Relaxed structures: I4/mcm TiSb2(112) on F-43m ZnS(110)

2 cells of TiSb2(112) on 5 of ZnS(110), with [11-1] along [001]; the film is strained by +0.5% and −3.0% in the plane and +1.5% along its normal. The learned potential PET-MAD placed the film on the substrate, for up to three pairs of terminations. DFT then relaxed up to 6 Å on each side of the interface, with the rest of the substrate held and the rest of the film rigid, and the same atoms of each slab alone.

The interface (50 S, 40 Sb, 20 Ti and 50 Zn atoms), relaxed in r2SCAN+rVV10:
160
Lattice="0 5.3705 0 -18.9875 0 0 0 0 44.8" pbc="T T F"
S -15.192 4.121 7.209
S -11.394 4.121 7.209
S -7.597 4.121 7.209
S -3.799 4.121 7.209
S -0.002 4.121 7.209
Zn -17.092 3.067 7.774
Zn -13.294 3.067 7.774
Zn -9.497 3.067 7.774
Zn -5.699 3.067 7.774
Zn -1.902 3.067 7.774
Zn -15.188 5.366 9.149
Zn -11.391 5.366 9.149
Zn -7.593 5.366 9.149
Zn -3.796 5.366 9.149
Zn 0.002 5.366 9.149
S -17.088 1.343 9.251
S -13.29 1.343 9.251
S -9.493 1.343 9.251
S -5.695 1.343 9.251
S -1.898 1.343 9.251
S -15.189 4.047 11.108
S -11.391 4.047 11.108
S -7.594 4.047 11.108
S -3.796 4.047 11.108
S 0.001 4.047 11.108
Zn -17.087 2.696 11.157
Zn -13.29 2.696 11.157
Zn -9.493 2.696 11.157
Zn -5.695 2.696 11.157
Zn -1.898 2.696 11.157
Zn -15.19 0 13.028
Zn -11.393 0 13.028
Zn -7.595 0 13.028
Zn -3.797 0 13.028
Zn 0 0 13.028
S -17.089 1.343 13.028
S -13.291 1.343 13.028
S -9.494 1.343 13.028
S -5.696 1.343 13.028
S -1.899 1.343 13.028
Zn -17.089 2.685 14.926
Zn -13.291 2.685 14.926
Zn -9.494 2.685 14.926
Zn -5.696 2.685 14.926
Zn -1.899 2.685 14.926
S -15.19 4.028 14.926
S -11.393 4.028 14.926
S -7.595 4.028 14.926
S -3.797 4.028 14.926
S 0 4.028 14.926
Zn -15.19 0 16.825
Zn -11.393 0 16.825
Zn -7.595 0 16.825
Zn -3.797 0 16.825
Zn 0 0 16.825
S -17.089 1.343 16.825
S -13.291 1.343 16.825
S -9.494 1.343 16.825
S -5.696 1.343 16.825
S -1.899 1.343 16.825
Zn -17.089 2.685 18.724
Zn -13.291 2.685 18.724
Zn -9.494 2.685 18.724
Zn -5.696 2.685 18.724
Zn -1.899 2.685 18.724
S -15.19 4.028 18.724
S -11.393 4.028 18.724
S -7.595 4.028 18.724
S -3.797 4.028 18.724
S 0 4.028 18.724
Zn -15.188 0.003 20.605
Zn -11.392 0.011 20.599
Zn -7.577 0 20.614
Zn -18.984 0.051 20.573
S -13.292 1.336 20.614
S -9.489 1.327 20.604
S -1.921 1.339 20.633
S -17.068 1.356 20.617
S -5.68 1.338 20.659
Zn -3.803 5.325 20.672
S -18.941 4.013 22.396
Zn -13.29 2.65 22.52
Zn -9.549 2.65 22.515
Zn -17.034 2.705 22.522
Zn -1.847 2.707 22.531
S -15.139 4.043 22.505
S -11.427 4.008 22.467
S -7.617 3.951 22.458
Zn -5.719 2.625 22.624
S -3.802 3.977 22.616
Zn -14.995 0.055 24.331
S -9.712 1.22 24.339
Zn -18.806 5.241 24.343
Zn -11.641 5.327 24.308
S -16.937 1.295 24.364
S -1.74 1.319 24.383
Zn -7.824 5.203 24.386
Zn -3.691 0.037 24.459
S -5.781 1.194 24.5
S -13.268 1.608 24.562
Sb -18.345 3.327 26.186
Sb -8.608 3.271 26.172
Ti -11.048 1.725 26.665
Ti -15.946 1.756 26.745
Sb -14.949 4.389 26.781
Sb -12.001 4.373 26.791
Sb -2.594 4.404 26.838
Ti -6.338 1.702 26.885
Ti -1.653 1.754 26.874
Sb -5.506 4.344 27.097
Sb -18.293 0.325 27.68
Sb -8.689 0.315 27.664
Sb -13.491 1.742 28.438
Sb -4.007 1.754 28.557
Ti -15.891 0.316 29.305
Ti -11.09 0.322 29.284
Sb -10.209 2.994 29.347
Ti -1.624 0.326 29.386
Ti -6.395 0.352 29.444
Sb -16.796 2.996 29.365
Sb -7.334 3.024 29.377
Sb -0.692 3.008 29.372
Sb -13.49 4.196 30.021
Sb -4.013 4.2 30.098
Sb -18.235 0.369 31.106
Sb -8.761 0.368 31.115
Sb -14.934 1.597 31.828
Sb -12.054 1.57 31.836
Sb -5.441 1.597 31.828
Sb -2.56 1.57 31.836
Ti -15.842 4.271 31.838
Ti -11.14 4.262 31.834
Ti -6.348 4.271 31.838
Ti -1.646 4.262 31.834
Sb -18.238 2.804 32.591
Sb -8.745 2.804 32.591
Sb -13.49 4.291 33.606
Sb -3.996 4.291 33.606
Sb -16.803 0.129 34.304
Sb -10.182 0.127 34.299
Sb -7.309 0.129 34.304
Sb -0.688 0.127 34.299
Ti -15.894 2.827 34.335
Ti -11.091 2.826 34.333
Ti -6.4 2.827 34.335
Ti -1.597 2.826 34.333
Sb -13.494 1.372 35.112
Sb -4 1.372 35.112
Sb -18.241 2.941 36.232
Sb -8.747 2.941 36.232
Ti -15.829 1.322 36.685
Ti -11.16 1.319 36.684
Ti -6.335 1.322 36.685
Ti -1.666 1.319 36.684
Sb -14.957 3.944 37.028
Sb -12.035 3.943 37.028
Sb -5.463 3.944 37.028
Sb -2.541 3.943 37.028
Sb -18.243 0.335 37.633
Sb -8.749 0.335 37.633

The strained slab of I4/mcm TiSb2(112) alone (40 Sb and 20 Ti atoms), relaxed in r2SCAN+rVV10:
60
Lattice="0 5.3705 0 -18.9875 0 0 0 0 25.6" pbc="T T F"
Sb -18.226 2.759 7.003
Sb -8.732 2.759 7.003
Sb -14.937 4.507 7.616
Sb -12.022 4.507 7.617
Sb -5.443 4.508 7.615
Sb -2.528 4.506 7.618
Ti -15.798 1.739 7.946
Ti -11.16 1.739 7.946
Ti -6.304 1.738 7.947
Ti -1.667 1.738 7.946
Sb -18.225 0.141 8.384
Sb -8.731 0.141 8.384
Sb -13.479 1.717 9.535
Sb -3.986 1.716 9.536
Ti -15.884 0.226 10.313
Ti -11.074 0.224 10.313
Ti -6.391 0.226 10.313
Ti -1.58 0.224 10.314
Sb -16.802 2.932 10.357
Sb -10.159 2.929 10.356
Sb -7.308 2.932 10.357
Sb -0.665 2.929 10.356
Sb -13.481 4.131 11.058
Sb -3.988 4.131 11.058
Sb -18.227 0.281 12.071
Sb -8.733 0.281 12.071
Sb -14.922 1.511 12.8
Sb -12.042 1.484 12.809
Sb -5.428 1.511 12.8
Sb -2.548 1.484 12.809
Ti -15.83 4.185 12.81
Ti -11.128 4.176 12.807
Ti -6.336 4.185 12.81
Ti -1.634 4.176 12.807
Sb -18.226 2.718 13.563
Sb -8.732 2.718 13.563
Sb -13.477 4.205 14.579
Sb -3.984 4.205 14.579
Sb -16.791 0.043 15.277
Sb -10.169 0.041 15.271
Sb -7.297 0.043 15.277
Sb -0.676 0.041 15.271
Ti -15.882 2.741 15.308
Ti -11.079 2.74 15.306
Ti -6.388 2.741 15.308
Ti -1.585 2.74 15.306
Sb -13.481 1.286 16.084
Sb -3.988 1.286 16.084
Sb -18.229 2.855 17.205
Sb -8.735 2.855 17.205
Ti -15.817 1.235 17.658
Ti -11.147 1.232 17.656
Ti -6.323 1.235 17.658
Ti -1.654 1.232 17.656
Sb -14.945 3.858 18
Sb -12.023 3.857 18
Sb -5.451 3.858 18
Sb -2.529 3.857 18
Sb -18.23 0.249 18.606
Sb -8.737 0.249 18.606

The interface (50 S, 40 Sb, 20 Ti and 50 Zn atoms), relaxed in r2SCAN+rVV10:
160
Lattice="0 5.3705 0 -18.9875 0 0 0 0 44.8" pbc="T T F"
S -15.192 4.121 6.519
S -11.394 4.121 6.519
S -7.597 4.121 6.519
S -3.799 4.121 6.519
S -0.002 4.121 6.519
Zn -17.092 3.067 7.085
Zn -13.294 3.067 7.085
Zn -9.497 3.067 7.085
Zn -5.699 3.067 7.085
Zn -1.902 3.067 7.085
Zn -15.188 5.366 8.46
Zn -11.391 5.366 8.46
Zn -7.593 5.366 8.46
Zn -3.796 5.366 8.46
Zn 0.002 5.366 8.46
S -17.088 1.343 8.561
S -13.29 1.343 8.561
S -9.493 1.343 8.561
S -5.695 1.343 8.561
S -1.898 1.343 8.561
S -15.189 4.047 10.418
S -11.391 4.047 10.418
S -7.594 4.047 10.418
S -3.796 4.047 10.418
S 0.001 4.047 10.418
Zn -17.087 2.696 10.467
Zn -13.29 2.696 10.467
Zn -9.493 2.696 10.467
Zn -5.695 2.696 10.467
Zn -1.898 2.696 10.467
Zn -15.19 0 12.338
Zn -11.393 0 12.338
Zn -7.595 0 12.338
Zn -3.797 0 12.338
Zn 0 0 12.338
S -17.089 1.343 12.338
S -13.291 1.343 12.338
S -9.494 1.343 12.338
S -5.696 1.343 12.338
S -1.899 1.343 12.338
Zn -17.089 2.685 14.237
Zn -13.291 2.685 14.237
Zn -9.494 2.685 14.237
Zn -5.696 2.685 14.237
Zn -1.899 2.685 14.237
S -15.19 4.028 14.237
S -11.393 4.028 14.237
S -7.595 4.028 14.237
S -3.797 4.028 14.237
S 0 4.028 14.237
Zn -15.19 0 16.136
Zn -11.393 0 16.136
Zn -7.595 0 16.136
Zn -3.797 0 16.136
Zn 0 0 16.136
S -17.089 1.343 16.136
S -13.291 1.343 16.136
S -9.494 1.343 16.136
S -5.696 1.343 16.136
S -1.899 1.343 16.136
Zn -17.089 2.685 18.034
Zn -13.291 2.685 18.034
Zn -9.494 2.685 18.034
Zn -5.696 2.685 18.034
Zn -1.899 2.685 18.034
S -15.19 4.028 18.034
S -11.393 4.028 18.034
S -7.595 4.028 18.034
S -3.797 4.028 18.034
S 0 4.028 18.034
Zn 0 0.085 19.834
Zn -7.588 0.008 19.947
S -17.049 1.327 19.911
S -9.499 1.345 19.93
S -1.932 1.341 19.915
S -5.694 1.358 19.947
Zn -3.819 5.355 19.918
S -13.303 1.356 19.961
Zn -15.154 5.322 19.974
Zn -11.422 5.37 19.956
S -0.011 3.964 21.597
Zn -9.496 2.803 21.75
Zn -17.077 2.707 21.779
Zn -1.886 2.659 21.832
S -3.78 4.019 21.836
Zn -5.708 2.663 21.89
S -15.187 4.018 21.916
S -11.447 4.009 21.861
S -7.561 4.063 21.884
Zn -13.316 2.57 21.978
Zn -3.777 0.35 23.349
Zn -0.02 5.327 23.333
S -9.469 1.306 23.539
Zn -15.263 0.138 23.729
S -17.236 1.414 23.673
Zn -7.435 0.089 23.754
S -1.794 1.378 23.753
Zn -11.494 5.348 23.767
S -13.332 1.35 23.922
S -5.61 1.503 23.858
Sb -0.027 3.829 25.7
Ti -9.52 0.962 25.844
Ti -18.755 1.133 25.775
Sb -10.523 3.75 25.905
Sb -16.341 5.072 26.291
Sb -7.172 4.926 26.418
Sb -2.288 0.965 27.326
Sb -11.879 0.967 27.438
Sb -8.435 2.408 28.089
Ti -4.794 5.029 28.135
Sb -15.097 2.372 28.199
Sb -5.56 2.354 28.153
Ti -14.295 5.036 28.224
Sb -17.935 2.329 28.305
Ti -18.835 5.051 28.272
Ti -9.425 5.052 28.292
Sb -11.853 3.559 28.803
Sb -2.326 3.572 28.754
Sb -7.065 5.105 29.938
Sb -16.563 5.112 29.992
Sb -3.791 0.978 30.617
Sb -10.382 0.94 30.703
Sb -13.283 0.975 30.667
Sb -0.914 0.95 30.689
Ti -9.481 3.615 30.686
Ti -0.001 3.639 30.702
Ti -14.19 3.655 30.725
Ti -4.667 3.663 30.682
Sb -7.073 2.189 31.432
Sb -16.58 2.195 31.467
Sb -11.844 3.683 32.44
Sb -2.35 3.683 32.44
Ti -18.924 2.231 33.177
Ti -14.268 2.211 33.177
Ti -9.43 2.231 33.177
Ti -4.774 2.211 33.177
Sb -18.02 4.917 33.165
Sb -15.155 4.892 33.215
Sb -8.527 4.917 33.165
Sb -5.662 4.892 33.215
Sb -11.871 0.773 33.894
Sb -2.377 0.773 33.894
Sb -16.578 2.302 35.129
Sb -7.084 2.302 35.129
Ti -9.557 0.801 35.586
Ti -0.064 0.801 35.586
Sb -10.471 3.498 35.58
Sb -0.977 3.498 35.58
Ti -14.152 0.78 35.686
Ti -4.658 0.78 35.686
Sb -13.339 3.433 35.72
Sb -3.845 3.433 35.72
Sb -16.584 4.915 36.595
Sb -7.09 4.915 36.595
Sb -11.982 0.536 37.528
Sb -2.489 0.536 37.528
Ti -9.548 4.872 37.884
Ti -0.054 4.872 37.884
Sb -9.565 2.145 38.305
Sb -0.071 2.145 38.305

The strained slab of I4/mcm TiSb2(112) alone (40 Sb and 20 Ti atoms), relaxed in r2SCAN+rVV10:
60
Lattice="0 5.3705 0 -18.9875 0 0 0 0 25.92" pbc="T T F"
Sb -18.96 3.709 6.593
Sb -9.467 3.709 6.593
Ti -18.869 0.966 6.974
Ti -9.375 0.966 6.974
Sb -16.448 5.268 7.311
Sb -6.954 5.268 7.311
Sb -11.842 0.931 8.296
Sb -2.349 0.931 8.296
Sb -15.094 2.352 9.195
Sb -5.6 2.352 9.195
Ti -14.304 4.998 9.191
Ti -4.81 4.998 9.191
Sb -17.961 2.304 9.334
Sb -8.467 2.304 9.334
Ti -18.847 5.008 9.298
Ti -9.353 5.008 9.298
Sb -11.856 3.526 9.774
Sb -2.362 3.527 9.774
Sb -16.567 5.071 11.009
Sb -7.073 5.071 11.009
Sb -13.291 0.936 11.684
Sb -10.421 0.921 11.714
Sb -3.798 0.936 11.684
Sb -0.927 0.921 11.714
Ti -14.171 3.615 11.723
Ti -9.506 3.604 11.738
Ti -4.677 3.615 11.723
Ti -0.012 3.604 11.738
Sb -16.58 2.162 12.482
Sb -7.086 2.162 12.482
Sb -11.848 3.646 13.473
Sb -2.354 3.646 13.473
Ti -18.928 2.195 14.21
Ti -14.272 2.174 14.21
Ti -9.435 2.195 14.21
Ti -4.778 2.174 14.21
Sb -18.025 4.88 14.199
Sb -15.16 4.856 14.249
Sb -8.531 4.88 14.199
Sb -5.666 4.856 14.249
Sb -11.876 0.736 14.927
Sb -2.382 0.736 14.927
Sb -16.582 2.265 16.163
Sb -7.089 2.265 16.163
Ti -9.562 0.764 16.619
Ti -0.068 0.764 16.619
Sb -10.475 3.461 16.613
Sb -0.982 3.461 16.613
Ti -14.157 0.743 16.719
Ti -4.663 0.743 16.719
Sb -13.344 3.396 16.753
Sb -3.85 3.396 16.753
Sb -16.588 4.878 17.628
Sb -7.095 4.878 17.628
Sb -11.987 0.499 18.561
Sb -2.493 0.499 18.561
Ti -9.553 4.835 18.917
Ti -0.059 4.835 18.917
Sb -9.57 2.108 19.338
Sb -0.076 2.108 19.338

The interface (50 S, 40 Sb, 20 Ti and 50 Zn atoms), relaxed in r2SCAN+rVV10:
160
Lattice="0 5.3705 0 -18.9875 0 0 0 0 44.8" pbc="T T F"
S -15.192 4.121 7.274
S -11.394 4.121 7.274
S -7.597 4.121 7.274
S -3.799 4.121 7.274
S -0.002 4.121 7.274
Zn -17.092 3.067 7.839
Zn -13.294 3.067 7.839
Zn -9.497 3.067 7.839
Zn -5.699 3.067 7.839
Zn -1.902 3.067 7.839
Zn -15.188 5.366 9.214
Zn -11.391 5.366 9.214
Zn -7.593 5.366 9.214
Zn -3.796 5.366 9.214
Zn 0.002 5.366 9.214
S -17.088 1.343 9.315
S -13.29 1.343 9.315
S -9.493 1.343 9.315
S -5.695 1.343 9.315
S -1.898 1.343 9.315
Zn -17.087 2.696 11.221
Zn -13.29 2.696 11.221
Zn -9.493 2.696 11.221
Zn -5.695 2.696 11.221
Zn -1.898 2.696 11.221
S -15.189 4.047 11.172
S -11.391 4.047 11.172
S -7.594 4.047 11.172
S -3.796 4.047 11.172
S 0.001 4.047 11.172
Zn -15.19 0 13.092
Zn -11.393 0 13.092
Zn -7.595 0 13.092
Zn -3.797 0 13.092
Zn 0 0 13.092
S -17.089 1.343 13.092
S -13.291 1.343 13.092
S -9.494 1.343 13.092
S -5.696 1.343 13.092
S -1.899 1.343 13.092
Zn -17.089 2.685 14.991
Zn -13.291 2.685 14.991
Zn -9.494 2.685 14.991
Zn -5.696 2.685 14.991
Zn -1.899 2.685 14.991
S -15.19 4.028 14.991
S -11.393 4.028 14.991
S -7.595 4.028 14.991
S -3.797 4.028 14.991
S 0 4.028 14.991
Zn -15.19 0 16.89
Zn -11.393 0 16.89
Zn -7.595 0 16.89
Zn -3.797 0 16.89
Zn 0 0 16.89
S -17.089 1.343 16.89
S -13.291 1.343 16.89
S -9.494 1.343 16.89
S -5.696 1.343 16.89
S -1.899 1.343 16.89
Zn -17.089 2.685 18.788
Zn -13.291 2.685 18.788
Zn -9.494 2.685 18.788
Zn -5.696 2.685 18.788
Zn -1.899 2.685 18.788
S -15.19 4.028 18.788
S -11.393 4.028 18.788
S -7.595 4.028 18.788
S -3.797 4.028 18.788
S 0 4.028 18.788
Zn 0 0.035 20.642
S -9.494 1.286 20.599
S -13.304 1.332 20.7
S -5.684 1.332 20.7
S -17.078 1.359 20.711
S -1.91 1.359 20.711
Zn -15.206 5.358 20.687
Zn -11.424 5.355 20.694
Zn -7.564 5.355 20.694
Zn -3.783 5.358 20.688
Zn -9.494 2.688 22.417
S 0 3.997 22.471
Zn -13.301 2.623 22.635
Zn -5.688 2.622 22.635
S -15.154 4.032 22.592
S -11.413 3.962 22.574
S -7.574 3.962 22.574
S -3.835 4.031 22.592
Zn -17.049 2.67 22.665
Zn -1.94 2.67 22.665
S -9.493 1.031 24.044
Zn -0.001 0.047 24.316
Zn -15.015 0.028 24.476
Zn -3.973 0.027 24.476
Zn -11.497 5.306 24.46
Zn -7.49 5.305 24.461
S -16.983 1.327 24.596
S -2.006 1.326 24.595
S -13.152 1.482 24.651
S -5.836 1.481 24.652
Sb 0.001 3.283 25.923
Sb -9.494 2.569 26.023
Sb -14.441 3.889 26.593
Sb -4.547 3.888 26.593
Ti -12.017 2.473 27.197
Ti -6.971 2.473 27.199
Ti -16.77 2.45 27.333
Ti -2.217 2.449 27.332
Sb -11.011 5.187 27.331
Sb -7.978 5.187 27.333
Sb -17.484 5.169 27.656
Sb -1.503 5.169 27.653
Sb -14.317 0.953 28.081
Sb -4.671 0.953 28.081
Sb -9.494 2.469 29.16
Sb 0 2.468 29.296
Ti -11.905 1.049 29.853
Ti -7.083 1.049 29.856
Sb -15.661 3.729 29.913
Sb -12.796 3.726 29.868
Sb -6.196 3.724 29.868
Sb -3.33 3.73 29.911
Ti -16.57 1.071 30.002
Ti -2.418 1.072 29.999
Sb -9.497 4.956 30.617
Sb -0.003 4.96 30.691
Sb -14.236 1.083 31.655
Sb -4.742 1.083 31.655
Sb -17.554 2.288 32.403
Sb -10.94 2.315 32.394
Sb -8.06 2.288 32.403
Sb -1.446 2.315 32.394
Ti -16.64 4.98 32.401
Ti -11.848 4.989 32.404
Ti -7.146 4.98 32.401
Ti -2.354 4.989 32.404
Sb -14.244 3.528 33.151
Sb -4.75 3.528 33.151
Sb -9.496 5.029 34.162
Sb -0.002 5.029 34.162
Sb -15.671 0.84 34.888
Sb -12.819 0.844 34.894
Sb -6.178 0.84 34.888
Sb -3.325 0.844 34.894
Ti -16.578 3.544 34.912
Ti -11.913 3.547 34.913
Ti -7.084 3.544 34.912
Ti -2.419 3.547 34.913
Sb -9.501 2.127 35.639
Sb -0.008 2.127 35.639
Sb -14.252 3.221 36.819
Sb -4.758 3.221 36.819
Ti -16.691 2.105 37.211
Ti -11.809 2.114 37.215
Ti -7.197 2.105 37.211
Ti -2.315 2.114 37.215
Sb -17.494 4.728 37.596
Sb -11.002 4.734 37.598
Sb -8 4.728 37.596
Sb -1.508 4.734 37.598

The strained slab of I4/mcm TiSb2(112) alone (40 Sb and 20 Ti atoms), relaxed in r2SCAN+rVV10:
60
Lattice="0 5.3705 0 -18.9875 0 0 0 0 25.6" pbc="T T F"
Sb -18.985 2.012 6.949
Sb -9.491 2.012 6.949
Sb -14.239 3.4 7.576
Sb -4.745 3.399 7.575
Sb -17.522 5.064 8.437
Sb -10.956 5.064 8.436
Sb -8.028 5.063 8.437
Sb -1.462 5.064 8.435
Ti -16.696 2.359 8.524
Ti -11.782 2.359 8.523
Ti -7.202 2.359 8.524
Ti -2.288 2.359 8.523
Sb -14.239 0.82 8.991
Sb -4.745 0.82 8.991
Sb -9.492 2.391 10.264
Sb 0.002 2.391 10.264
Ti -16.583 0.936 11.003
Ti -11.894 0.936 11
Ti -7.09 0.935 11.003
Ti -2.4 0.936 11
Sb -15.675 3.631 10.966
Sb -12.806 3.632 10.965
Sb -6.181 3.63 10.966
Sb -3.312 3.632 10.965
Sb -9.495 4.855 11.762
Sb -0.001 4.855 11.762
Sb -14.234 0.987 12.73
Sb -4.74 0.987 12.73
Sb -17.552 2.192 13.479
Sb -10.938 2.219 13.47
Sb -8.058 2.192 13.479
Sb -1.444 2.219 13.47
Ti -16.637 4.884 13.476
Ti -11.846 4.893 13.48
Ti -7.144 4.884 13.476
Ti -2.352 4.893 13.48
Sb -14.242 3.431 14.226
Sb -4.748 3.431 14.226
Sb -9.493 4.932 15.238
Sb 0 4.932 15.238
Sb -15.669 0.744 15.964
Sb -12.817 0.748 15.969
Sb -6.175 0.744 15.964
Sb -3.323 0.748 15.969
Ti -16.576 3.447 15.988
Ti -7.082 3.447 15.988
Ti -11.91 3.45 15.989
Ti -2.417 3.45 15.989
Sb -9.499 2.03 16.715
Sb -0.005 2.03 16.715
Sb -14.249 3.124 17.895
Sb -4.755 3.124 17.895
Ti -16.688 2.009 18.287
Ti -11.806 2.017 18.291
Ti -7.195 2.009 18.287
Ti -2.312 2.017 18.291
Sb -17.492 4.631 18.672
Sb -11 4.638 18.673
Sb -7.998 4.631 18.672
Sb -1.506 4.638 18.673
